Relaxed structures: amorphous Si65Al29Y6 oxynitride with 20% N

A learned potential made each cell by melting and quenching, and set its density. DFT then relaxed only the atoms.

A cell of the glass (Al8N10O40Si20Y2), relaxed in r2SCAN:
80
Lattice="10.1652 0 0 0 10.1652 0 0 0 10.1652" pbc="T T T"
O 4.886 6.518 0.348
O 2.157 6.486 0.379
O 1.679 9.264 0.701
Al 10.048 9.68 0.667
Al 3.519 5.384 0.787
O 7.053 1.817 0.858
Si 8.276 6.925 0.871
N 9.682 7.829 0.935
O 6.922 7.752 1.306
Al 1.308 7.678 1.505
O 8.093 5.62 1.842
Si 5.427 7.351 1.776
O 9.413 0.33 2.073
O 3.188 4.317 2.091
O 5.673 3.667 2.228
Si 6.731 2.425 2.337
N 4.66 8.632 2.603
O 3.314 1.185 2.84
O 8.034 3.211 2.934
N 4.78 6.189 2.913
Si 4.516 4.493 3.007
Si 8.437 4.775 3.131
Al 4.743 0.214 3.185
O 6.167 1.2 3.166
N 2.08 7.501 3.206
O 10.054 4.897 3.281
O 0.977 2.504 3.489
Si 9.716 10.103 3.59
Si 3.791 7.487 3.668
Si 2.074 1.331 3.847
O 9.594 8.473 3.885
N 1.215 10.077 4.044
Si 0.549 3.84 4.297
Si 1.053 8.341 4.311
O 4.386 3.979 4.549
O 7.793 5.384 4.553
O 8.937 0.865 4.676
O 4.641 0.057 5.015
O 1.855 4.478 4.993
N 2.671 1.93 5.4
N 4.083 7.595 5.358
Si 3.12 3.589 5.471
N 9.47 3.566 5.495
Si 8.929 1.98 5.816
N 1.121 7.854 5.904
Si 8.389 4.864 5.97
O 7.338 2.248 6.065
Si 3.713 0.832 6.155
Al 5.058 8.874 6.233
Al 2.759 7.97 6.601
O 4.773 1.878 6.865
O 9.327 5.868 6.947
O 6.488 10.073 6.867
O 3.402 4.079 7.01
Si 6.323 1.568 7.068
Al 9.967 7.577 7.065
O 9.717 1.494 7.17
O 7.291 4.698 7.238
N 3.428 9.686 7.222
O 8.59 8.554 7.445
O 5.991 7.888 7.627
Si 7.183 8.995 7.962
O 3.229 6.931 8.088
Si 2.563 3.936 8.388
Y 5.389 5.938 8.405
Al 8.646 4.976 8.48
O 1.406 5.065 8.5
O 6.679 1.946 8.575
Si 0.054 2.105 8.601
O 1.779 2.486 8.567
O 0.738 7.617 8.557
O 9.413 3.463 8.917
Si 1.857 6.578 8.918
Y 2.768 0.292 9.444
O 7.136 9.734 9.407
O 3.713 4.389 9.458
O 7.913 6.164 9.539
O 0.171 0.834 9.595
Si 6.342 0.979 9.856
O 4.774 0.684 10.016

A cell of the glass (Al9N10O40Si20Y), relaxed in r2SCAN:
80
Lattice="10.1286 0 0 0 10.1286 0 0 0 10.1286" pbc="T T T"
O 4.064 0.98 0.289
N 3.167 6.433 0.335
O 8.403 2.077 0.625
Si 1.1 0.292 0.734
O 2.319 9.312 0.727
O 5.61 4.189 0.81
O 0.721 6.072 0.792
Al 9.1 6.523 0.845
Si 3.907 9.568 0.814
O 7.975 5.115 0.937
Al 8.397 8.965 0.943
O 5.823 6.74 1.085
O 9.977 9.595 1.515
O 7.305 0.063 1.649
Si 6.417 5.319 1.677
Al 2.286 5.688 1.823
N 1.32 1.364 2.045
Si 7.802 1.574 2.033
O 2.416 3.983 2.05
O 8.353 7.574 2.122
O 9.973 3.734 2.438
O 4.392 9.43 2.374
Si 1.291 2.98 2.589
O 7.219 2.945 2.739
Al 0.168 0.341 3.112
N 6.465 5.741 3.327
O 2.412 6.545 3.294
O 8.868 1.372 3.386
Al 7.284 7.397 3.521
Al 8.724 3.396 3.598
Si 4.981 9.81 3.853
O 5.328 1.269 3.981
O 6.343 8.88 4.088
O 1.335 2.741 4.247
O 0.139 9.354 4.458
O 5.125 3.863 4.708
Si 5.656 5.382 4.803
Si 2.769 6.367 4.841
O 8.819 4.475 4.954
O 8.269 7.234 5.021
O 4.403 6.423 5.061
O 3.931 9.668 5.149
Si 5.058 2.352 5.215
O 2.422 4.878 5.398
Si 2.058 3.314 5.584
O 1.885 7.531 5.632
N 3.419 2.177 5.821
Si 8.355 5.763 5.838
Si 0.895 8.825 5.832
Y 7.857 9.463 5.859
O 6.722 5.518 6.049
Si 3.16 0.534 6.242
O 6.237 1.951 6.275
N 1.591 0.094 6.552
O 0.908 3.372 6.767
N 9.699 8.747 7.013
N 9.436 5.922 7.229
O 6.305 8.88 7.223
O 8.601 1.077 7.361
Al 0.114 0.375 7.748
O 4.051 0.351 7.778
Al 7.141 1.988 7.774
Si 0.331 4.539 7.791
Si 9.648 7.489 8.188
Si 5.408 9.476 8.355
O 1.67 5.12 8.518
N 4.348 3.15 8.635
O 1.103 7.549 8.717
O 6.073 0.859 8.838
O 6.99 3.51 8.807
O 5.299 5.777 8.876
Si 4.491 1.606 8.999
O 9.641 3.811 8.952
Si 5.454 4.18 9.271
O 0.662 0.65 9.367
Si 1.749 6.347 9.564
N 8.746 7.767 9.636
N 4.776 8.606 9.69
Al 8.36 3.631 10.043
Si 4.743 6.856 9.998

A cell of the glass (Al10N10O41Si19Y2), relaxed in r2SCAN:
82
Lattice="10.2016 0 0 0 10.2016 0 0 0 10.2016" pbc="T T T"
Si 4.924 4.945 0.008
O 7.66 9.174 0.008
O 0.013 9.711 0.079
O 2.877 8.902 0.229
O 9.211 4.875 0.352
N 1.798 1.494 0.465
O 5.459 8.685 0.679
O 3.679 4.068 0.813
Si 9.386 3.365 0.987
O 6.195 5.142 0.952
Al 4.01 7.692 0.993
Y 0.989 7.779 1.037
Si 6.84 9.086 1.431
Si 6.674 1.861 1.458
N 8.041 2.812 1.908
O 5.386 2.547 2.124
N 0.54 3.272 2.101
Si 1.461 1.826 2.153
O 2.69 7.328 2.326
N 6.873 0.31 2.35
Al 6.496 6.103 2.352
O 7.42 7.812 2.387
Al 4.054 3.546 2.52
O 4.971 6.986 2.519
O 0.737 0.633 3.01
O 2.862 2.222 3.002
O 3.627 4.987 3.421
O 0.541 5.611 3.383
Si 7.751 3.355 3.524
Si 3.663 6.593 3.452
O 10.11 8.187 3.487
N 7.013 4.886 3.556
Si 0.435 3.992 3.684
Si 6.813 0.447 4.12
Al 10.055 9.864 4.137
O 9.19 3.564 4.274
Al 7.854 7.969 4.265
Si 0.014 6.76 4.404
N 6.917 2.132 4.508
O 5.564 9.7 4.686
O 1.49 3.525 4.787
N 8.238 9.784 4.802
Al 2.867 2.492 4.905
N 8.717 6.503 5.012
N 6.37 7.163 4.991
N 3.67 7.428 4.992
Si 7.194 5.66 5.078
O 4.474 3.044 5.21
O 1.08 7.107 5.53
Si 5.183 8.23 5.466
Si 5.993 2.938 5.783
O 2.568 1.091 5.882
O 0.294 10.041 5.959
O 6.688 4.436 6.069
Si 2.489 7.334 6.253
Al 8.826 9.853 6.686
Si 1.758 0.068 6.752
O 2.384 8.812 6.971
O 6.097 2.06 7.14
O 5.149 8.45 7.062
O 2.545 6.215 7.419
O 8.227 8.599 7.777
O 0.007 5.505 8.162
O 9.32 0.364 8.347
O 1.585 0.586 8.359
Si 1.611 5.49 8.58
O 2.063 3.942 8.709
O 7.547 6.034 8.743
Y 6.195 7.681 8.723
Al 5.595 2.288 8.781
O 5.113 3.97 8.961
O 3.977 1.578 9.23
Si 9.048 5.885 9.236
Si 8.973 9.037 9.255
Si 0.317 1.004 9.546
O 9.47 7.463 9.74
Al 2.898 0.281 9.755
Al 2.903 2.952 9.809
O 9.64 2.317 9.942
O 4.462 6.483 9.884
O 1.699 6.285 9.978
O 6.578 1.655 10.074

A cell of the glass (Al8N10O40Si20Y2), relaxed in r2SCAN:
80
Lattice="10.1652 0 0 0 10.1652 0 0 0 10.1652" pbc="T T T"
O 1.041 6.883 0.049
O 5.487 2.112 0.098
Si 1.28 2.207 0.126
O 7.907 3.149 0.253
O 3.858 6.368 0.367
Si 9.638 6.753 0.447
O 1.067 3.9 0.47
O 8.854 8.291 0.477
Si 5.431 6.149 0.606
O 5.741 4.587 0.687
Al 2.598 7.536 0.731
Si 6.421 3.161 0.91
O 8.962 0.648 1.708
O 1.301 1.597 1.654
Si 0.341 4.36 1.907
N 9.648 5.849 1.895
Al 8.364 9.235 1.974
O 5.848 6.753 2.107
Si 10.028 1.569 2.395
O 2.39 8.057 2.36
O 6.601 2.9 2.499
O 9.55 3.14 2.538
O 6.942 9.315 2.87
O 1.441 4.241 3.095
O 9.564 8.546 3.094
O 4.228 3.359 3.423
Al 9.739 6.82 3.515
Si 5.343 6.381 3.631
N 3.703 6.114 3.726
Si 5.772 3.39 3.807
Si 2.528 7.336 3.794
Al 3.002 4.461 3.871
O 0.068 1.12 3.98
O 1.135 6.62 4.207
N 6.202 5.035 4.312
Al 9.819 9.636 4.441
Al 6.689 9.3 4.531
O 8.442 6.52 4.649
O 5.638 7.69 4.748
O 6.124 2.383 5.029
Y 0.327 3.229 4.984
N 2.949 8.392 5.117
Si 7.531 5.383 5.315
O 2.339 3.905 5.416
O 8.416 3.944 5.441
O 8.241 9.6 5.429
N 5.392 10.031 5.562
Si 4.513 8.606 5.74
N 0.31 8.727 5.823
Si 5.304 1.469 6.099
O 3.755 1.892 6.18
Si 1.824 8.361 6.429
O 1.256 2.021 6.712
Si 2.668 2.933 6.713
Si 9.087 8.912 6.752
Si 8.618 4.167 7.131
O 0.025 4.477 7.125
N 7.496 5.476 7.096
O 1.799 7.067 7.344
O 4.378 8.189 7.323
O 2.314 9.687 7.47
O 5.866 1.816 7.572
N 8.041 8.118 7.82
O 8.247 2.831 7.882
O 2.919 3.895 7.941
O 9.746 9.894 7.949
Al 1.062 0.907 8.139
Si 7.59 6.595 8.409
Si 3.63 9.17 8.441
Y 1.508 5.36 8.489
O 4.834 10.091 8.925
Si 5.882 1.117 9.038
Al 8.473 9.357 9.141
O 2.356 1.556 9.294
Si 8.481 2.074 9.33
O 8.909 6.033 9.326
N 7.49 0.66 9.364
N 10.095 1.754 9.434
O 6.383 6.732 9.533
O 2.891 8.735 9.745

A cell of the glass (Al8N10O38Si19Y2), relaxed in r2SCAN:
77
Lattice="10.0296 0 0 0 10.0296 0 0 0 10.0296" pbc="T T T"
O 8.922 2.015 0.011
O 0.898 7.716 0.09
Si 7.642 8.742 0.206
Al 4.385 8.905 0.4
O 8.218 7.266 0.484
O 6.112 8.889 0.486
O 2.344 5.478 0.954
O 5.573 5.554 1.04
Al 9.693 7.799 1.254
N 8.912 9.608 1.251
Y 0.303 3.203 1.456
O 3.785 9.188 2.05
O 8.347 2.42 2.527
Si 5.685 5.512 2.636
Al 8.833 0.691 2.745
O 0.249 7.03 2.675
O 0.56 1.067 2.775
O 2.031 3.085 2.917
O 9.595 4.469 3.189
O 4.248 5.18 3.247
O 6.292 6.928 3.313
N 6.946 4.659 3.554
Si 3.876 9.344 3.636
Si 8.208 3.548 3.69
Si 1.683 1.687 3.775
Al 2.919 4.309 3.843
Si 0.093 5.919 3.78
O 7.884 0.236 4.099
N 3.115 0.815 4.145
O 1.633 5.546 4.398
Si 7.221 6.131 4.437
O 3.325 7.985 4.53
N 5.368 9.273 4.459
O 5.677 1.864 4.793
Si 6.498 0.36 4.887
N 8.866 6.392 4.865
O 0.935 2.109 5.146
O 3.398 3.28 5.147
Si 4.039 1.829 5.232
N 8.377 2.996 5.261
Al 2.427 6.801 5.479
Al 4.945 7.837 5.555
O 6.305 6.457 5.813
O 0.995 7.507 6.093
Si 9.734 2.472 6.151
O 3.93 6.131 6.211
Al 6.856 2.675 6.314
Si 9.464 7.185 6.306
O 5.673 3.951 6.424
O 8.583 8.521 6.483
N 6.776 0.589 6.627
O 3.998 1.259 6.778
Si 5.324 5.438 6.822
O 9.473 1.015 6.883
O 4.921 8.443 7.139
O 0.389 3.598 7.169
Si 8.286 9.955 7.207
O 9.342 6.088 7.499
Al 5.105 0.03 7.565
O 7.802 2.891 7.778
Si 0.245 4.93 8.154
O 5.7 5.655 8.385
N 1.783 5.508 8.623
Y 2.75 1.596 8.735
N 8.29 9.656 8.873
O 4.315 0.216 9.183
Si 8.139 3.247 9.257
N 4.117 3.736 9.436
O 9.34 4.384 9.449
O 0.976 0.55 9.451
Si 2.641 4.413 9.731
Si 5.503 4.649 9.696
Si 9.467 0.437 9.823
O 3.497 7.562 9.758
O 1.691 3.103 9.908
Si 2.127 6.765 9.864
O 6.81 3.696 10.008

A cell of the glass (Al9N10O40Si20Y), relaxed in r2SCAN:
80
Lattice="10.1286 0 0 0 10.1286 0 0 0 10.1286" pbc="T T T"
O 9.353 2.177 0.192
N 1.85 3.229 0.195
O 5.935 4.471 0.346
O 4.55 0.077 0.486
N 9.643 4.818 0.514
Si 0.17 3.254 0.792
O 2.447 6.618 0.793
Si 6.418 5.912 0.947
Si 5.779 1.228 1.027
O 7.271 0.733 1.409
O 1.961 8.958 1.549
Si 3.278 9.869 1.648
O 5.118 6.535 1.698
Al 8.128 9.324 1.685
Si 2.244 2.758 1.849
O 0.033 7.163 1.787
O 2.694 1.198 1.863
Si 9.322 5.761 1.928
O 7.686 5.86 1.963
Si 1.681 7.377 1.978
O 6.678 8.434 2.013
O 5.173 1.813 2.397
N 0.619 2.897 2.429
Si 5.35 7.874 2.619
O 4.194 9.028 2.691
O 3.35 3.524 2.758
O 8.866 9.152 3.227
N 9.86 5.172 3.47
O 8.169 3.111 3.601
N 2.058 6.896 3.614
Si 4.306 2.511 3.652
Si 9.802 3.453 3.786
O 5.154 7.33 4.168
Si 0.653 6.275 4.435
O 3.289 1.653 4.588
N 5.427 3.115 4.743
Si 7.045 3.589 4.676
Si 8.712 8.643 4.745
O 7.034 5.206 4.838
Al 3.392 7.069 4.933
O 9.88 7.503 5.01
O 7.323 7.814 5.175
N 10.095 2.88 5.439
Si 6.259 6.546 5.395
O 1.233 5.296 5.661
O 8.813 9.997 5.659
O 4.577 6.035 5.9
O 7.407 2.634 6.093
O 2.68 8.045 6.212
Al 2.997 1.542 6.3
Al 8.869 1.52 6.276
Al 5.631 2.587 6.533
Si 0.884 3.898 6.459
O 2.03 0.324 6.979
O 4.639 1.223 7.026
O 2.302 3.099 7.063
O 6.532 6.278 7.127
Si 1.822 8.895 7.323
Al 4.684 5.657 7.657
O 0.288 8.625 7.674
O 5.464 3.865 7.845
O 8.672 0.986 8.002
O 7.375 8.598 8.01
N 0.429 4.205 8.108
O 8.904 6.357 8.331
Si 7.413 7.01 8.296
Al 8.991 9.368 8.287
Y 4.775 9.436 8.416
N 3.09 5.263 8.515
O 4.698 7.256 8.611
O 7.87 4.004 8.724
O 2.672 8.624 8.743
Si 2.047 3.998 8.768
Si 9.237 4.883 8.956
Si 6.392 3.547 9.215
Al 3.065 6.897 9.338
N 6.295 1.911 9.648
Al 8.119 1.163 9.799
O 6.91 6.751 9.8
O 8.724 9.549 10.087
